Relaxed structures from a DFT study of an adatom of Mo on free-standing monolayer 2H-WS2

They can include metastable forms and reference structures, such as a clean host or a free molecule. Learned potentials proposed many of the starting structures, and made any amorphous part.

A slab (MoS72W36, charge +2, net moment 4 μB), relaxed in r2SCAN+rVV10:
109
Lattice="19.0199 0 0 -9.5099 16.4717 0 0 0 19" pbc="T T F"
S -0.002 1.82 7.144
S 6.339 1.828 7.132
S 9.506 1.832 7.117
S 12.674 1.833 7.113
S 15.845 1.832 7.123
S -1.586 4.573 7.119
S 1.587 4.565 7.13
S 4.756 4.57 7.128
S 7.924 4.576 7.123
S 11.091 4.577 7.117
S 14.261 4.577 7.115
S -3.172 7.321 7.117
S 0.001 7.317 7.117
S 3.174 7.318 7.122
S 6.345 7.322 7.128
S 9.511 7.322 7.132
S 12.675 7.322 7.127
S -4.762 10.067 7.135
S -1.589 10.068 7.12
S 1.588 10.066 7.117
S 4.765 10.069 7.13
S 11.093 10.064 7.148
S -3.175 12.816 7.135
S -0.002 12.812 7.117
S 3.171 12.813 7.119
S 6.347 12.818 7.144
S -4.754 15.559 7.148
S -1.589 15.559 7.127
S 1.581 15.559 7.115
S 4.751 15.56 7.123
S 7.917 15.561 7.132
S 3.172 1.815 7.152
S 7.939 10.071 7.152
S -6.346 12.814 7.17
S 9.514 12.81 7.182
S -7.923 15.553 7.182
W 6.349 0.005 8.704
W 9.511 0.003 8.683
W 12.672 0.005 8.68
W 15.836 0.008 8.696
W 1.583 2.744 8.706
W 4.76 2.748 8.701
W 7.928 2.747 8.688
W 11.092 2.747 8.68
W 14.256 2.748 8.68
W 17.425 2.75 8.691
W -0.002 5.489 8.685
W 3.172 5.489 8.689
W 6.341 5.489 8.69
W 9.51 5.486 8.689
W 12.678 5.487 8.683
W 15.847 5.49 8.68
W -1.585 8.234 8.681
W 1.585 8.235 8.681
W 4.757 8.235 8.689
W 7.925 8.23 8.701
W 11.095 8.225 8.704
W 14.267 8.229 8.69
W -3.168 10.98 8.693
W 0.002 10.981 8.681
W 3.17 10.983 8.685
W 6.34 10.982 8.706
W 9.525 10.961 8.733
W 12.681 10.962 8.716
W -7.925 13.726 8.725
W -4.739 13.734 8.716
W -1.578 13.727 8.69
W 1.583 13.728 8.68
W 4.745 13.732 8.691
W 7.908 13.759 8.718
W -6.315 16.468 8.733
W 9.472 16.469 8.718
S 9.514 1.831 10.249
S 12.673 1.834 10.245
S -1.591 4.583 10.249
S 11.096 4.571 10.249
S 14.263 4.575 10.245
S -3.164 7.315 10.247
S 0 7.321 10.245
S 3.167 7.322 10.249
S -1.577 10.061 10.247
S 1.585 10.065 10.245
S 0.007 12.808 10.247
S 3.16 12.812 10.249
S 1.584 15.558 10.245
S -0.019 1.85 10.265
S 6.353 1.839 10.262
S 15.833 1.844 10.252
S 3.18 1.852 10.273
S 1.582 4.584 10.256
S 4.758 4.583 10.257
S 7.926 4.574 10.253
S 6.335 7.314 10.257
S 9.508 7.305 10.262
S 12.687 7.306 10.256
S -4.737 10.046 10.263
S 7.911 10.046 10.273
S 11.108 10.036 10.285
S 4.746 10.064 10.256
S -6.289 12.781 10.292
S -3.144 12.805 10.262
S 6.313 12.817 10.265
S 9.45 12.797 10.301
S -7.943 15.613 10.298
S -4.723 15.56 10.285
S -1.569 15.557 10.256
S 4.734 15.564 10.252
S 7.886 15.578 10.285
Mo 10.995 13.786 11.887

A slab (MoS72W36, charge +2, net moment 2 μB), relaxed in r2SCAN+rVV10:
109
Lattice="19.0199 0 0 -9.5099 16.4717 0 0 0 19" pbc="T T F"
S -0.001 1.82 7.222
S 3.17 1.823 7.214
S 6.343 1.832 7.196
S 9.513 1.833 7.188
S 12.682 1.833 7.192
S 15.85 1.83 7.205
S -1.585 4.572 7.204
S 1.584 4.565 7.207
S 4.755 4.573 7.197
S 7.928 4.577 7.193
S 11.097 4.577 7.194
S 14.265 4.576 7.199
S -3.173 7.321 7.204
S -0.003 7.318 7.2
S 3.17 7.318 7.197
S 6.342 7.32 7.197
S 9.515 7.321 7.205
S 12.679 7.321 7.208
S -4.766 10.068 7.223
S -1.594 10.068 7.205
S 1.584 10.065 7.195
S 4.761 10.068 7.2
S 7.934 10.064 7.214
S 11.098 10.061 7.217
S -6.339 12.806 7.229
S -3.173 12.814 7.211
S 0 12.811 7.193
S 3.17 12.812 7.193
S 6.342 12.817 7.21
S 9.503 12.805 7.225
S -7.927 15.556 7.231
S -4.746 15.563 7.195
S -1.582 15.559 7.194
S 1.587 15.559 7.19
S 4.756 15.56 7.2
S 7.922 15.563 7.209
W 6.351 0.006 8.766
W 9.515 0.004 8.754
W 12.677 0.004 8.758
W 15.842 0.005 8.775
W 1.585 2.74 8.779
W 4.763 2.748 8.765
W 7.931 2.747 8.756
W 11.096 2.746 8.756
W 14.261 2.747 8.763
W 17.429 2.747 8.774
W -0.001 5.489 8.767
W 3.172 5.488 8.763
W 6.342 5.488 8.759
W 9.512 5.486 8.761
W 12.679 5.486 8.765
W 15.848 5.489 8.766
W -1.586 8.235 8.766
W 1.585 8.235 8.76
W 4.756 8.234 8.76
W 7.924 8.226 8.769
W 11.095 8.226 8.781
W 14.264 8.229 8.776
W -3.173 10.983 8.777
W 0 10.983 8.76
W 3.169 10.982 8.758
W 6.341 10.981 8.771
W 9.521 10.958 8.791
W 12.666 10.964 8.801
W -1.577 13.731 8.762
W 1.585 13.729 8.755
W 4.746 13.73 8.764
W 11.092 13.722 8.754
W -4.744 13.762 8.776
W 7.91 13.752 8.782
W -6.306 16.46 8.781
W 9.486 16.462 8.796
S -0.009 1.842 10.344
S 3.186 1.838 10.334
S 6.353 1.839 10.326
S 9.514 1.831 10.32
S 12.675 1.831 10.323
S 15.838 1.839 10.335
S -1.587 4.58 10.333
S 1.587 4.579 10.332
S 4.759 4.579 10.326
S 7.927 4.572 10.323
S 11.094 4.569 10.325
S 14.263 4.573 10.329
S -3.165 7.315 10.333
S 0.002 7.322 10.327
S 3.17 7.321 10.324
S 6.335 7.313 10.326
S 9.505 7.304 10.334
S 12.683 7.305 10.338
S -4.744 10.05 10.345
S 7.911 10.045 10.337
S -1.579 10.066 10.33
S 1.585 10.066 10.322
S 4.749 10.063 10.325
S -3.152 12.82 10.33
S 0.006 12.813 10.323
S 3.161 12.811 10.323
S 6.316 12.812 10.332
S 9.469 12.795 10.346
S -4.724 15.573 10.348
S -1.569 15.562 10.324
S 1.584 15.559 10.319
S 4.739 15.559 10.329
S 11.092 10.039 10.36
S -6.303 12.815 10.358
S -7.911 15.578 10.364
S 7.898 15.568 10.356
Mo -7.916 13.73 11.812

A slab (MoS72W36, charge +2), relaxed in r2SCAN+rVV10:
109
Lattice="19.0199 0 0 -9.5099 16.4717 0 0 0 19" pbc="T T F"
S -0.003 1.837 7.274
S 3.174 1.837 7.274
S 6.342 1.83 7.266
S 9.511 1.83 7.259
S 12.679 1.83 7.259
S 15.848 1.83 7.267
S -1.586 4.576 7.264
S 1.585 4.574 7.268
S 4.757 4.577 7.264
S 7.926 4.575 7.261
S 11.095 4.574 7.259
S 14.264 4.574 7.261
S -3.169 7.318 7.264
S 0 7.32 7.264
S 3.171 7.32 7.264
S 6.34 7.319 7.264
S 9.511 7.318 7.266
S 12.679 7.318 7.266
S -4.75 10.059 7.274
S -1.585 10.066 7.268
S 1.586 10.066 7.264
S 4.756 10.067 7.269
S 7.921 10.059 7.275
S 11.095 10.058 7.265
S -6.318 12.799 7.265
S -3.162 12.81 7.274
S 0.003 12.812 7.264
S 3.168 12.812 7.265
S 6.333 12.811 7.275
S 9.489 12.799 7.266
S -7.925 15.581 7.266
S -4.748 15.56 7.265
S -1.583 15.558 7.266
S 1.585 15.558 7.261
S 4.754 15.558 7.267
S 7.918 15.56 7.265
W 3.194 0.006 8.841
W 6.347 0.003 8.835
W 9.513 0.003 8.826
W 12.677 0.003 8.826
W 15.844 0.003 8.836
W 18.996 0.006 8.842
W 1.585 2.749 8.837
W 7.929 2.746 8.826
W 11.095 2.745 8.823
W 14.26 2.746 8.826
W 4.762 2.752 8.832
W 17.428 2.751 8.832
W -0.001 5.491 8.829
W 3.172 5.491 8.829
W 6.343 5.489 8.827
W 9.511 5.486 8.826
W 12.679 5.486 8.826
W 15.848 5.489 8.827
W -1.585 8.234 8.829
W 1.585 8.236 8.828
W 4.755 8.234 8.83
W 7.923 8.226 8.832
W 11.095 8.228 8.835
W 14.267 8.226 8.831
W -3.166 10.979 8.837
W 0.002 10.982 8.829
W 3.169 10.982 8.83
W 6.337 10.979 8.838
W 9.517 10.957 8.842
W 12.674 10.957 8.841
W -7.925 13.726 8.781
W -4.737 13.743 8.841
W -1.575 13.729 8.832
W 1.585 13.729 8.828
W 4.746 13.729 8.832
W 7.908 13.744 8.842
S -0.009 1.848 10.399
S 3.18 1.848 10.398
S 6.349 1.838 10.394
S 9.514 1.832 10.39
S 12.676 1.832 10.39
S 15.84 1.838 10.395
S -1.589 4.581 10.394
S 1.585 4.582 10.396
S 4.759 4.581 10.394
S 7.928 4.574 10.391
S 11.095 4.571 10.39
S 14.262 4.574 10.391
S -3.166 7.314 10.394
S 0.001 7.321 10.393
S 3.169 7.321 10.393
S 6.337 7.314 10.394
S 9.508 7.308 10.395
S 12.683 7.308 10.394
S -4.744 10.048 10.398
S 7.914 10.048 10.399
S 11.096 10.046 10.409
S -1.578 10.062 10.395
S 1.585 10.065 10.393
S 4.749 10.062 10.396
S -6.334 12.808 10.36
S -3.149 12.81 10.398
S 0.007 12.811 10.394
S 3.163 12.811 10.395
S 6.32 12.81 10.399
S 9.505 12.807 10.362
S -7.924 15.563 10.361
S -4.737 15.566 10.408
S -1.573 15.56 10.395
S 1.585 15.559 10.391
S 4.743 15.561 10.395
S 7.908 15.567 10.409
Mo -7.923 13.727 11.741

A slab (MoS72W36, net moment 6 μB), relaxed in r2SCAN+rVV10:
109
Lattice="19.0199 0 0 -9.5099 16.4717 0 0 0 19" pbc="T T F"
S 0 1.826 6.891
S 3.172 1.831 6.883
S 6.341 1.831 6.883
S 9.511 1.83 6.883
S 12.68 1.831 6.884
S 15.849 1.83 6.885
S -1.585 4.572 6.888
S 1.584 4.572 6.887
S 4.755 4.576 6.883
S 7.925 4.575 6.882
S 11.095 4.575 6.883
S 14.265 4.576 6.884
S -3.17 7.321 6.885
S 0 7.32 6.886
S 3.169 7.321 6.885
S 6.339 7.32 6.882
S 9.51 7.319 6.883
S 12.681 7.32 6.883
S -4.757 10.067 6.886
S -1.586 10.067 6.885
S 1.585 10.067 6.885
S 4.757 10.068 6.887
S 7.925 10.064 6.882
S 11.094 10.063 6.882
S -6.343 12.813 6.889
S -3.172 12.812 6.886
S 0 12.811 6.885
S 3.173 12.813 6.887
S 6.343 12.814 6.89
S 9.51 12.815 6.891
S -7.929 15.554 6.891
S -4.754 15.558 6.883
S -1.584 15.556 6.883
S 1.585 15.556 6.884
S 4.755 15.559 6.885
S 7.929 15.555 6.892
W 3.174 0.002 8.441
W 6.343 0.001 8.446
W 9.51 0 8.446
W 12.678 0.001 8.447
W 15.847 0.002 8.443
W 4.757 2.747 8.445
W 7.926 2.745 8.445
W 11.094 2.745 8.446
W 14.263 2.747 8.447
W -3.17 5.49 8.448
W 0 5.49 8.449
W 3.171 5.49 8.447
W 6.34 5.49 8.446
W 9.51 5.489 8.446
W 12.68 5.49 8.447
W -4.756 8.235 8.447
W -1.585 8.236 8.448
W 1.585 8.236 8.448
W 4.756 8.235 8.447
W 7.924 8.232 8.445
W 11.096 8.232 8.446
W -3.171 10.982 8.448
W 0 10.981 8.448
W 3.171 10.982 8.449
W 6.344 10.98 8.45
W 9.51 10.975 8.44
W 12.676 10.98 8.449
W -4.756 13.73 8.449
W -1.585 13.727 8.447
W 1.585 13.727 8.448
W 0 -0.001 8.458
W 1.587 2.742 8.451
W 17.433 2.742 8.452
W -7.925 13.727 8.457
W 4.757 13.73 8.451
W 7.926 13.727 8.458
S 0.001 1.834 10.02
S 3.176 1.831 10.011
S 6.342 1.831 10.008
S 9.51 1.831 10.009
S 12.678 1.831 10.009
S 15.845 1.831 10.013
S -1.586 4.575 10.011
S 1.586 4.575 10.011
S 4.756 4.576 10.009
S 7.925 4.575 10.009
S 11.094 4.575 10.009
S 14.264 4.576 10.011
S -3.17 7.321 10.01
S 0 7.321 10.011
S 3.17 7.321 10.01
S 6.34 7.319 10.009
S 9.51 7.318 10.008
S 12.68 7.32 10.01
S -4.756 10.065 10.01
S -1.585 10.066 10.011
S 1.585 10.066 10.011
S 4.756 10.065 10.01
S 7.927 10.06 10.01
S 11.093 10.061 10.011
S -6.336 12.809 10.018
S -3.17 12.813 10.01
S 0 12.812 10.01
S 3.17 12.813 10.011
S 6.337 12.809 10.019
S 9.511 12.815 10.032
S -7.928 15.553 10.033
S -4.751 15.56 10.011
S -1.584 15.557 10.01
S 1.584 15.557 10.011
S 4.752 15.56 10.012
S 7.93 15.553 10.035
Mo 9.525 14.637 12.118

A slab (MoS72W36, net moment 4 μB), relaxed in r2SCAN+rVV10:
109
Lattice="19.0199 0 0 -9.5099 16.4717 0 0 0 19" pbc="T T F"
S 6.344 1.831 7.245
S 9.517 1.834 7.243
S 4.755 4.577 7.242
S 7.931 4.58 7.244
S -0.006 7.317 7.249
S 3.167 7.32 7.243
S 6.342 7.324 7.247
S 1.583 10.064 7.243
S 0.001 12.81 7.242
S 3.174 12.811 7.247
S -1.582 15.559 7.245
S 1.592 15.559 7.245
S -0.004 1.808 7.283
S 3.167 1.829 7.259
S 12.688 1.832 7.254
S 15.855 1.821 7.273
S -1.588 4.569 7.26
S 1.579 4.568 7.254
S 11.101 4.581 7.254
S 14.266 4.575 7.261
S -3.177 7.321 7.26
S 9.518 7.329 7.266
S 12.675 7.329 7.273
S -4.776 10.073 7.283
S -1.594 10.065 7.254
S 4.761 10.069 7.254
S 7.935 10.077 7.284
S 11.084 10.076 7.305
S -6.36 12.821 7.335
S -3.172 12.809 7.259
S 6.355 12.814 7.284
S -7.926 15.534 7.334
S 7.928 15.541 7.305
S -4.752 15.558 7.263
S 4.767 15.559 7.266
S 9.538 12.827 7.382
W 3.199 0.019 8.839
W 6.351 0.006 8.815
W 9.516 0.003 8.805
W 12.68 0.001 8.817
W 15.847 0 8.849
W -1.586 2.748 8.834
W 1.588 2.747 8.828
W 7.931 2.749 8.805
W 11.098 2.747 8.812
W 14.265 2.746 8.825
W 4.762 2.753 8.81
W -3.17 5.49 8.823
W -0.002 5.49 8.817
W 3.169 5.491 8.807
W 6.34 5.49 8.805
W 9.511 5.489 8.817
W 12.681 5.49 8.825
W -4.752 8.233 8.833
W -1.586 8.234 8.817
W 1.582 8.234 8.807
W 4.75 8.233 8.809
W 7.918 8.226 8.824
W 11.094 8.232 8.848
W -3.167 10.982 8.828
W 0 10.979 8.807
W 3.165 10.978 8.809
W 6.331 10.976 8.84
W -4.723 13.741 8.839
W -1.575 13.728 8.81
W 1.585 13.726 8.805
W 4.744 13.725 8.824
W 9.497 10.958 8.888
W 12.668 10.97 8.864
W -7.903 13.739 8.927
W 7.899 13.726 8.888
W 9.494 16.466 8.864
S -0.001 1.849 10.402
S 6.351 1.84 10.372
S 9.512 1.831 10.37
S 12.676 1.83 10.381
S 15.844 1.84 10.398
S 3.189 1.859 10.389
S -1.583 4.583 10.388
S 1.588 4.584 10.379
S 4.758 4.582 10.37
S 7.923 4.573 10.371
S 11.093 4.571 10.38
S 14.265 4.575 10.387
S -3.162 7.318 10.388
S 0.003 7.322 10.376
S 3.166 7.319 10.37
S 6.328 7.309 10.375
S 9.501 7.306 10.392
S 12.686 7.31 10.398
S 7.888 10.022 10.411
S 11.095 10.045 10.437
S -4.739 10.055 10.402
S -1.576 10.064 10.379
S 1.581 10.063 10.37
S 4.736 10.054 10.381
S -3.135 12.813 10.389
S 0.007 12.81 10.37
S 3.154 12.806 10.375
S 6.284 12.8 10.412
S -4.725 15.574 10.397
S -1.571 15.561 10.372
S 1.582 15.555 10.371
S 4.738 15.556 10.392
S 7.907 15.567 10.437
S -6.235 12.8 10.472
S -7.882 15.653 10.472
S 9.264 12.668 10.632
Mo 10.999 13.671 11.758

A slab (MoS72W36, charge +1, net moment 5 μB), relaxed in r2SCAN+rVV10:
109
Lattice="19.0199 0 0 -9.5099 16.4717 0 0 0 19" pbc="T T F"
S -0.001 1.825 7.105
S 3.173 1.824 7.106
S 6.342 1.828 7.098
S 9.512 1.83 7.092
S 12.681 1.83 7.091
S 15.85 1.829 7.097
S -1.586 4.574 7.092
S 1.586 4.571 7.094
S 4.757 4.573 7.092
S 7.928 4.573 7.092
S 11.096 4.574 7.091
S 14.264 4.575 7.091
S -3.171 7.321 7.092
S -0.001 7.321 7.089
S 3.171 7.32 7.089
S 6.342 7.319 7.091
S 9.513 7.319 7.097
S 12.678 7.32 7.098
S -4.761 10.067 7.106
S -1.59 10.069 7.095
S 1.585 10.067 7.089
S 4.759 10.068 7.094
S 7.93 10.065 7.104
S 11.094 10.063 7.111
S -3.175 12.816 7.106
S -0.001 12.813 7.092
S 3.17 12.813 7.091
S 6.343 12.815 7.104
S 9.52 12.816 7.15
S -4.754 15.557 7.112
S -1.586 15.558 7.098
S 1.585 15.558 7.091
S 4.756 15.559 7.097
S 7.924 15.557 7.111
S -6.352 12.817 7.151
S -7.925 15.544 7.15
W 3.185 0.01 8.684
W 6.346 0.003 8.669
W 9.513 0.001 8.657
W 12.678 0.002 8.656
W 15.844 0.004 8.668
W 19.004 0.011 8.683
W -1.588 2.75 8.661
W 1.586 2.746 8.665
W 4.76 2.749 8.662
W 7.929 2.745 8.657
W 11.096 2.744 8.655
W 14.263 2.746 8.656
W -3.171 5.49 8.654
W 0 5.492 8.654
W 3.172 5.491 8.654
W 6.342 5.488 8.654
W 9.512 5.486 8.657
W 12.68 5.487 8.657
W -4.753 8.23 8.661
W -1.585 8.236 8.654
W 1.585 8.236 8.652
W 4.755 8.234 8.654
W 7.924 8.228 8.66
W 11.095 8.228 8.668
W -3.17 10.981 8.666
W 0.001 10.982 8.654
W 3.169 10.982 8.654
W 6.339 10.98 8.664
W 9.508 10.961 8.682
W 12.68 10.962 8.683
W -7.926 13.726 8.721
W -4.739 13.735 8.684
W -1.58 13.728 8.662
W 1.585 13.728 8.654
W 4.749 13.728 8.66
W 7.907 13.734 8.682
S 6.348 1.838 10.226
S 9.514 1.831 10.22
S 12.679 1.831 10.219
S 15.844 1.838 10.224
S -0.008 1.852 10.233
S 3.18 1.852 10.233
S -1.586 4.582 10.219
S 1.585 4.582 10.22
S 4.758 4.581 10.22
S 7.927 4.574 10.219
S 11.096 4.572 10.22
S 14.265 4.575 10.219
S -3.165 7.317 10.22
S 0.001 7.322 10.216
S 3.169 7.321 10.216
S 6.336 7.315 10.219
S 9.507 7.309 10.225
S 12.684 7.31 10.225
S -4.742 10.047 10.233
S 7.91 10.045 10.232
S 11.093 10.045 10.243
S -1.579 10.063 10.221
S 1.585 10.065 10.216
S 4.749 10.062 10.219
S -3.148 12.809 10.233
S 0.007 12.81 10.22
S 3.164 12.81 10.219
S 6.316 12.807 10.232
S -4.738 15.566 10.243
S -1.574 15.558 10.226
S 1.586 15.557 10.219
S 4.745 15.558 10.224
S 7.908 15.566 10.242
S -6.279 12.774 10.269
S 9.446 12.774 10.268
S -7.926 15.629 10.269
Mo 11.089 13.726 11.911

A slab (MoS72W36, charge +1, net moment 5 μB), relaxed in r2SCAN+rVV10:
109
Lattice="19.0199 0 0 -9.5099 16.4717 0 0 0 19" pbc="T T F"
S 0.001 1.83 7.01
S 3.175 1.831 7.006
S 6.342 1.83 7.003
S 9.511 1.83 7.001
S 12.68 1.83 7.003
S 15.847 1.831 7.007
S -1.586 4.574 7.005
S 1.586 4.574 7.005
S 4.757 4.576 7.002
S 7.926 4.574 7.001
S 11.095 4.574 7.001
S 14.264 4.575 7.003
S -3.171 7.32 7.003
S 0 7.32 7.003
S 3.17 7.32 7.002
S 6.34 7.318 7.002
S 9.51 7.317 7.003
S 12.68 7.319 7.003
S -4.757 10.066 7.006
S -1.586 10.066 7.003
S 1.585 10.066 7.003
S 4.757 10.066 7.005
S 7.926 10.06 7.006
S 11.094 10.06 7.007
S -6.34 12.811 7.01
S -3.171 12.812 7.006
S 0 12.812 7.003
S 3.171 12.813 7.005
S 6.34 12.811 7.009
S 9.51 12.804 7.022
S -7.919 15.559 7.022
S -4.751 15.559 7.007
S -1.583 15.557 7.003
S 1.585 15.557 7.003
S 4.754 15.559 7.007
S 7.921 15.559 7.022
W 0.001 0.009 8.575
W 3.188 0.01 8.574
W 6.346 0.001 8.568
W 9.511 0.001 8.566
W 12.676 0.001 8.568
W 15.835 0.009 8.575
W -1.586 2.746 8.572
W 1.588 2.746 8.571
W 4.76 2.749 8.568
W 7.927 2.745 8.565
W 11.094 2.745 8.565
W 14.262 2.748 8.568
W -3.172 5.491 8.567
W 0 5.491 8.567
W 3.172 5.491 8.566
W 6.342 5.489 8.565
W 9.51 5.487 8.565
W 12.679 5.489 8.566
W -1.586 8.236 8.566
W 1.585 8.236 8.566
W 4.756 8.233 8.566
W 7.924 8.228 8.568
W 11.096 8.229 8.568
W 14.264 8.234 8.567
W -3.17 10.981 8.568
W 0 10.981 8.566
W 3.17 10.981 8.567
W 6.34 10.978 8.571
W 9.51 10.959 8.574
W 12.679 10.978 8.572
W -7.917 13.721 8.575
W -4.753 13.727 8.572
W -1.584 13.727 8.567
W 1.584 13.727 8.567
W 4.754 13.727 8.572
W 7.917 13.721 8.575
S 0.001 1.84 10.137
S 3.179 1.841 10.134
S 6.346 1.833 10.13
S 9.511 1.83 10.129
S 12.676 1.832 10.131
S 15.843 1.841 10.135
S -1.586 4.58 10.131
S 1.587 4.58 10.131
S 4.758 4.578 10.13
S 7.926 4.574 10.129
S 11.094 4.574 10.129
S 14.263 4.578 10.13
S -3.17 7.321 10.13
S 0 7.322 10.129
S 3.17 7.321 10.129
S 6.338 7.315 10.13
S 9.51 7.313 10.13
S 12.681 7.316 10.13
S -4.753 10.062 10.131
S -1.584 10.065 10.129
S 1.584 10.065 10.129
S 4.752 10.062 10.13
S 7.919 10.051 10.135
S 11.1 10.052 10.135
S -6.332 12.806 10.137
S -3.166 12.81 10.131
S 0 12.811 10.13
S 3.166 12.81 10.131
S 6.332 12.805 10.137
S 9.51 12.797 10.142
S -7.912 15.564 10.142
S -4.741 15.558 10.135
S -1.58 15.557 10.13
S 1.582 15.557 10.13
S 4.743 15.557 10.135
S 7.915 15.562 10.144
Mo 9.527 14.632 11.999

A slab (MoS72W36, charge +1, net moment 5 μB), relaxed in HSE06:
109
Lattice="18.9535 0 0 -9.4768 16.4142 0 0 0 19" pbc="T T F"
S 9.478 1.824 6.949
S 4.74 4.559 6.95
S 7.899 4.558 6.949
S 11.056 4.559 6.949
S -3.16 7.295 6.948
S 0 7.294 6.947
S 3.16 7.294 6.948
S 6.319 7.293 6.95
S -1.58 10.032 6.947
S 1.58 10.031 6.947
S 0 12.768 6.948
S -1.579 15.504 6.95
S 0.001 1.825 6.955
S 3.163 1.823 6.956
S 6.319 1.824 6.951
S 12.636 1.824 6.952
S 15.792 1.822 6.957
S -1.58 4.558 6.951
S 1.581 4.558 6.951
S 14.214 4.559 6.95
S 9.477 7.294 6.952
S 12.635 7.294 6.95
S -4.741 10.031 6.951
S 4.741 10.03 6.951
S 7.9 10.027 6.956
S 11.053 10.028 6.957
S -6.317 12.765 6.955
S -3.16 12.769 6.951
S 3.16 12.769 6.951
S 6.317 12.765 6.955
S 9.477 12.759 6.968
S -7.891 15.506 6.967
S -4.738 15.506 6.957
S 1.58 15.504 6.95
S 4.739 15.506 6.957
S 7.892 15.505 6.967
W 0 0.008 8.515
W 3.171 0.008 8.522
W 6.323 0.002 8.512
W 9.477 0.001 8.508
W 12.632 0.001 8.513
W 15.784 0.007 8.523
W -1.58 2.737 8.514
W 1.582 2.737 8.514
W 4.743 2.738 8.512
W 7.899 2.736 8.509
W 11.056 2.736 8.509
W 14.212 2.739 8.513
W -3.16 5.472 8.508
W 0 5.472 8.508
W 3.161 5.472 8.508
W 6.32 5.47 8.508
W 9.477 5.469 8.509
W 12.635 5.471 8.509
W -4.738 8.206 8.508
W -1.58 8.207 8.506
W 1.579 8.207 8.506
W 4.739 8.205 8.508
W 7.897 8.202 8.512
W 11.057 8.202 8.512
W -6.318 10.94 8.514
W -3.159 10.943 8.508
W 0 10.943 8.506
W 3.159 10.943 8.508
W 6.318 10.94 8.514
W 9.476 10.928 8.522
W -7.89 13.674 8.515
W -4.736 13.679 8.514
W -1.578 13.679 8.508
W 1.579 13.679 8.508
W 4.737 13.679 8.514
W 7.89 13.674 8.515
S 0.001 1.833 10.073
S 3.166 1.836 10.075
S 6.323 1.826 10.07
S 9.477 1.824 10.068
S 12.632 1.826 10.07
S 15.789 1.836 10.075
S -1.58 4.565 10.068
S 1.581 4.565 10.068
S 4.741 4.563 10.068
S 7.898 4.559 10.068
S 11.056 4.559 10.068
S 14.214 4.564 10.068
S -3.158 7.296 10.066
S 0 7.297 10.064
S 3.158 7.296 10.066
S 6.315 7.291 10.068
S 9.477 7.289 10.07
S 12.638 7.292 10.068
S -4.735 10.028 10.068
S -1.578 10.03 10.064
S 1.578 10.03 10.064
S 4.734 10.027 10.068
S 7.89 10.018 10.075
S 11.062 10.019 10.075
S -6.309 12.761 10.073
S -3.154 12.765 10.068
S 0 12.765 10.066
S 3.154 12.765 10.068
S 6.31 12.761 10.073
S 9.477 12.763 10.078
S -7.895 15.504 10.079
S -4.725 15.503 10.074
S -1.575 15.502 10.068
S 1.576 15.502 10.068
S 4.726 15.502 10.075
S 7.896 15.503 10.08
Mo 9.486 14.58 12.053

A slab (MoS72W36, net moment 6 μB), relaxed in HSE06:
109
Lattice="18.9535 0 0 -9.4768 16.4142 0 0 0 19" pbc="T T F"
S 0 1.821 6.821
S 3.161 1.822 6.817
S 6.319 1.824 6.816
S 9.477 1.824 6.816
S 12.636 1.824 6.817
S 15.794 1.822 6.818
S -1.579 4.557 6.819
S 1.579 4.557 6.819
S 4.739 4.56 6.816
S 7.898 4.559 6.816
S 11.057 4.559 6.816
S 14.216 4.56 6.817
S -3.159 7.295 6.818
S 0 7.295 6.818
S 3.159 7.295 6.817
S 6.318 7.295 6.816
S 9.477 7.294 6.816
S 12.636 7.295 6.817
S -4.74 10.032 6.819
S -1.58 10.031 6.818
S 1.58 10.031 6.818
S 4.741 10.032 6.819
S 7.899 10.03 6.817
S 11.054 10.03 6.817
S -6.32 12.768 6.821
S -3.161 12.768 6.819
S 0 12.767 6.818
S 3.162 12.768 6.819
S 6.321 12.768 6.822
S 9.477 12.771 6.822
S -7.901 15.5 6.821
S -4.739 15.504 6.817
S -1.579 15.502 6.816
S 1.58 15.502 6.817
S 4.74 15.504 6.818
S 7.902 15.5 6.822
W 3.159 0 8.372
W 6.32 0.001 8.375
W 9.477 0 8.375
W 12.634 0.001 8.375
W 15.795 0 8.373
W 1.583 2.733 8.378
W 4.741 2.737 8.375
W 7.899 2.736 8.374
W 11.056 2.736 8.375
W 14.214 2.737 8.375
W 17.373 2.733 8.378
W -3.159 5.471 8.376
W 0 5.47 8.377
W 3.16 5.471 8.375
W 6.319 5.471 8.374
W 9.477 5.47 8.374
W 12.636 5.471 8.375
W -4.739 8.207 8.376
W -1.579 8.207 8.376
W 1.58 8.207 8.376
W 4.739 8.206 8.375
W 7.897 8.204 8.375
W 11.056 8.204 8.375
W -3.16 10.943 8.377
W 0 10.943 8.376
W 3.16 10.943 8.377
W 6.322 10.942 8.378
W 9.477 10.942 8.372
W 12.632 10.942 8.378
W -7.899 13.679 8.384
W -4.739 13.682 8.378
W -1.579 13.679 8.376
W 1.58 13.679 8.376
W 4.74 13.681 8.378
W 7.899 13.679 8.384
W -9.476 16.412 8.384
S 0.001 1.828 9.94
S 3.163 1.824 9.935
S 6.32 1.825 9.932
S 9.477 1.824 9.933
S 12.635 1.825 9.933
S 15.792 1.824 9.936
S -1.58 4.559 9.934
S 1.581 4.559 9.934
S 4.74 4.56 9.933
S 7.898 4.559 9.933
S 11.056 4.559 9.933
S 14.215 4.56 9.934
S -3.159 7.295 9.934
S 0 7.295 9.934
S 3.159 7.295 9.933
S 6.318 7.294 9.934
S 9.477 7.293 9.932
S 12.636 7.294 9.934
S -4.739 10.03 9.934
S -1.579 10.031 9.934
S 1.58 10.031 9.934
S 4.74 10.03 9.934
S 7.899 10.026 9.935
S 11.054 10.027 9.936
S -6.314 12.764 9.94
S -3.159 12.768 9.934
S 0 12.767 9.934
S 3.159 12.767 9.934
S 6.315 12.764 9.94
S -4.736 15.506 9.935
S -1.578 15.503 9.934
S 1.579 15.503 9.934
S 4.737 15.505 9.936
S 9.477 12.777 9.954
S -7.907 15.497 9.954
S 7.908 15.496 9.954
Mo 9.482 14.585 12.184
